Relaxed structures: Hf(0001) on La2O3(0001) (A-type sesquioxide structure)

The metal film is strained to fit the substrate, and the learned potential PET-MAD placed it. DFT then relaxed the substrate's upper half and the film's two nearest planes, with the rest of the film rigid.

The substrate's slab alone (32 La and 48 O atoms), relaxed in r2SCAN+rVV10:
80
Lattice="0 6.8046 0 -15.7146 0 0 0 0 31.2301" pbc="T T F"
O -15.709 2.272 5.5
O -11.78 2.272 5.5
O -7.852 2.272 5.5
O -3.923 2.272 5.5
O -13.745 5.675 5.5
O -9.816 5.675 5.5
O -5.887 5.675 5.5
O -1.959 5.675 5.5
La -13.733 1.147 6.103
La -9.804 1.147 6.103
La -5.875 1.147 6.103
La -1.947 1.147 6.103
La -15.697 4.549 6.103
La -11.768 4.549 6.103
La -7.84 4.549 6.103
La -3.911 4.549 6.103
O -13.769 3.388 7.606
O -9.841 3.388 7.606
O -5.912 3.388 7.606
O -1.983 3.388 7.606
O -11.805 6.79 7.606
O -7.876 6.79 7.606
O -3.948 6.79 7.606
O -0.019 6.79 7.606
La -15.711 2.271 9.084
La -11.782 2.271 9.084
La -7.853 2.271 9.084
La -3.925 2.271 9.084
La -13.746 5.673 9.084
La -9.818 5.673 9.084
La -5.889 5.673 9.084
La -1.96 5.673 9.084
O -13.75 1.134 9.743
O -9.822 1.134 9.743
O -5.893 1.134 9.743
O -1.964 1.134 9.743
O -11.786 4.536 9.743
O -7.857 4.536 9.743
O -3.929 4.536 9.743
O 0 4.536 9.743
O -11.786 2.268 11.527
O -7.857 2.268 11.527
O -3.929 2.268 11.527
O 0 2.268 11.527
O -13.75 5.671 11.527
O -9.822 5.671 11.527
O -5.893 5.671 11.527
O -1.964 5.671 11.527
La -13.749 1.132 12.184
La -9.821 1.132 12.184
La -5.892 1.132 12.184
La -1.963 1.132 12.184
La -11.785 4.534 12.184
La -7.856 4.534 12.184
La -3.928 4.534 12.184
La 0.001 4.534 12.184
O -11.791 0.007 13.665
O -7.862 0.007 13.665
O -3.934 0.007 13.665
O -0.005 0.007 13.665
O -13.755 3.409 13.665
O -9.827 3.409 13.665
O -5.898 3.409 13.665
O -1.969 3.409 13.665
La -11.788 2.256 15.169
La -7.859 2.256 15.169
La -3.93 2.256 15.169
La -0.002 2.256 15.169
La -13.752 5.658 15.169
La -9.823 5.658 15.169
La -5.895 5.658 15.169
La -1.966 5.658 15.169
O -13.754 1.128 15.774
O -9.825 1.128 15.774
O -5.896 1.128 15.774
O -1.968 1.128 15.774
O -11.789 4.53 15.774
O -7.861 4.53 15.774
O -3.932 4.53 15.774
O -0.003 4.53 15.774

The strained film alone (48 Hf atoms), relaxed in r2SCAN+rVV10:
48
Lattice="0 6.8046 0 -15.7146 0 0 0 0 31.2301" pbc="T T F"
Hf -13.089 0.784 18.151
Hf -7.851 0.784 18.151
Hf -2.612 0.784 18.151
Hf -15.708 2.485 18.151
Hf -10.47 2.485 18.151
Hf -5.231 2.485 18.151
Hf -13.089 4.186 18.151
Hf -7.851 4.186 18.151
Hf -2.612 4.186 18.151
Hf -15.708 5.887 18.151
Hf -10.47 5.887 18.151
Hf -5.231 5.887 18.151
Hf -14.992 0.785 20.486
Hf -9.754 0.785 20.486
Hf -4.516 0.785 20.486
Hf -12.373 2.486 20.486
Hf -7.135 2.486 20.486
Hf -1.897 2.486 20.486
Hf -14.992 4.187 20.486
Hf -9.754 4.187 20.486
Hf -4.516 4.187 20.486
Hf -12.373 5.888 20.486
Hf -7.135 5.888 20.486
Hf -1.897 5.888 20.486
Hf -13.014 0.785 23.074
Hf -7.775 0.785 23.074
Hf -2.537 0.785 23.074
Hf -15.633 2.486 23.074
Hf -10.395 2.486 23.074
Hf -5.156 2.486 23.074
Hf -13.014 4.188 23.074
Hf -7.775 4.188 23.074
Hf -2.537 4.188 23.074
Hf -15.633 5.889 23.074
Hf -10.395 5.889 23.074
Hf -5.156 5.889 23.074
Hf -14.76 0.785 25.587
Hf -9.521 0.785 25.587
Hf -4.283 0.785 25.587
Hf -12.141 2.486 25.587
Hf -6.902 2.486 25.587
Hf -1.664 2.486 25.587
Hf -14.76 4.188 25.587
Hf -9.521 4.188 25.587
Hf -4.283 4.188 25.587
Hf -12.141 5.889 25.587
Hf -6.902 5.889 25.587
Hf -1.664 5.889 25.587
